Relaxed structures: Pa-3 MgTe2(110) on F-43m AlAs(110)

1 cell of MgTe2(110) on 3 of AlAs(110), with [001] along [1-1-2]; the film is strained by −1.5% and −1.5% in the plane and +1.1% along its normal. The learned potential PET-MAD placed the film on the substrate, for up to three pairs of terminations. DFT then relaxed up to 6 Å on each side of the interface, with the rest of the substrate held and the rest of the film rigid, and the same atoms of each slab alone.

The interface (27 Al, 27 As, 18 Mg and 36 Te atoms), relaxed in r2SCAN+rVV10:
108
Lattice="4.0073 5.6672 0 -8.0146 5.6672 0 0 0 53.76" pbc="T T F"
As -2.008 4.08 6.782
As 2 4.08 6.782
As -2.008 9.747 6.782
Al -4.011 5.238 7.461
Al -0.003 5.238 7.461
Al -4.011 10.905 7.461
Al -2.003 2.849 8.904
Al 2.004 2.848 8.904
Al -2.003 8.516 8.904
As -0.001 1.425 9.017
As -4.008 7.093 9.017
As -0.001 7.093 9.017
As -2.003 4.222 10.981
As 2.005 4.222 10.981
Al -4.006 5.652 11.02
Al 0.001 5.652 11.02
As -2.003 9.889 10.981
Al -4.006 11.32 11.02
As 0 1.417 13.003
Al -2.004 2.834 13.003
Al 2.004 2.834 13.003
As -4.007 7.084 13.003
As 0 7.084 13.003
Al -2.004 8.501 13.003
Al 0 0 15.007
As -6.011 4.25 15.007
As -2.004 4.25 15.007
As 2.004 4.25 15.007
Al -4.007 5.667 15.007
Al 0 5.667 15.007
As 0 1.417 17.01
Al -2.004 2.834 17.01
Al 2.004 2.834 17.01
As -4.007 7.084 17.01
As 0 7.084 17.01
Al -2.004 8.501 17.01
As 2.039 4.246 19.037
As -2.027 4.271 18.97
Al 0.015 5.628 18.97
Al -7.995 5.686 19.012
Al -4.047 5.665 19.024
As -2.02 9.88 19.044
Al -2.04 2.841 20.937
As -0.035 7.051 20.941
As 0.033 1.53 20.954
As -4.036 7.018 21.077
Al -2.05 8.464 21.078
Al -5.945 8.57 21.116
Al -7.876 5.638 22.795
As -2.012 4.318 22.931
Al 0.333 5.693 22.941
Al -4.189 5.526 23.051
As 2.192 4.197 23.207
As -2.067 9.685 23.164
Te -2.473 2.086 24.37
Te 0.581 1.347 25.13
Te -4.554 6.832 25.397
Mg -3.963 9.696 25.366
Mg -0.164 7.19 26.53
Te -1.428 4.837 26.601
Te -1.596 9.422 27.133
Te 2.664 4.405 28.066
Mg -3.659 5.679 28.142
Mg 0.144 3.113 28.194
Te 1.891 7.033 28.364
Te -2.334 7.947 29.362
Te -6.243 6.551 29.53
Te -0.462 4.329 30.715
Te -3.219 4.365 30.716
Mg 0.163 7.179 30.715
Mg -3.844 10.012 30.718
Te -5.386 7.826 31.845
Te 2.63 6.411 32.103
Mg 0.164 2.932 33.232
Mg -3.841 5.764 33.235
Te -1.361 7.304 33.232
Te -2.316 9.888 33.235
Te 1.708 5.117 34.362
Te -2.301 3.699 34.62
Te -4.47 7.163 35.75
Te 0.788 1.531 35.751
Mg 0.164 7.179 35.754
Mg -3.845 10.013 35.75
Te -1.379 4.992 36.88
Te -1.378 9.244 37.138
Mg 0.167 2.931 38.27
Te 2.646 4.471 38.267
Mg -3.843 5.765 38.267
Te 1.691 7.054 38.27
Te -2.3 7.951 39.398
Te -6.309 6.533 39.655
Te -0.462 4.329 40.785
Te -3.219 4.365 40.786
Mg 0.163 7.179 40.785
Mg -3.844 10.012 40.788
Te -5.417 7.824 41.933
Te 2.615 6.4 42.102
Te -1.404 7.322 43.153
Te -2.242 9.935 43.225
Mg 0.101 2.813 43.378
Mg -3.852 5.844 43.43
Te 1.59 5.12 44.352
Te -2.281 3.843 44.914
Mg -3.968 9.988 45.402
Mg 0.119 7.184 45.476
Te 0.754 1.41 45.878
Te -4.477 7.226 45.972
Te -1.155 5.253 47.032

The strained slab of Pa-3 MgTe2(110) alone (18 Mg and 36 Te atoms), relaxed in r2SCAN+rVV10:
54
Lattice="4.0073 5.6672 0 -8.0146 5.6672 0 0 0 35.84" pbc="T T F"
Te -2.464 3.429 6.611
Te 0.774 1.46 7.658
Te -4.452 7.249 7.754
Mg 0.212 7.189 8.147
Mg -3.75 10.025 8.232
Te -1.391 4.848 8.745
Te -1.289 9.233 9.303
Mg 0.17 2.826 10.223
Mg -3.794 5.869 10.268
Te 2.57 4.412 10.433
Te 1.717 7.022 10.495
Te -2.292 7.948 11.543
Te -6.29 6.52 11.739
Te -3.225 4.35 12.884
Te -0.468 4.314 12.883
Mg 0.157 7.164 12.884
Mg -3.849 9.997 12.887
Te -5.392 7.811 14.013
Te 2.624 6.395 14.272
Mg 0.159 2.916 15.401
Mg -3.846 5.749 15.404
Te -1.367 7.289 15.401
Te -2.322 9.872 15.403
Te 1.702 5.102 16.531
Te -2.307 3.684 16.789
Te 0.783 1.516 17.919
Te -4.475 7.148 17.918
Mg 0.158 7.163 17.922
Mg -3.85 9.997 17.919
Te -1.384 4.977 19.048
Te -1.383 9.229 19.307
Mg 0.161 2.916 20.439
Te 2.641 4.456 20.436
Mg -3.848 5.75 20.435
Te 1.686 7.039 20.438
Te -2.305 7.936 21.566
Te -6.314 6.518 21.824
Te -3.225 4.35 22.954
Te -0.468 4.314 22.953
Mg 0.157 7.164 22.954
Mg -3.849 9.997 22.957
Te -5.423 7.809 24.102
Te 2.609 6.385 24.27
Te -1.409 7.307 25.322
Te -2.247 9.92 25.394
Mg 0.096 2.798 25.546
Mg -3.858 5.829 25.599
Te 1.585 5.104 26.521
Te -2.287 3.828 27.083
Mg 0.113 7.169 27.645
Mg -3.974 9.973 27.57
Te 0.749 1.395 28.047
Te -4.482 7.211 28.141
Te -1.16 5.237 29.2
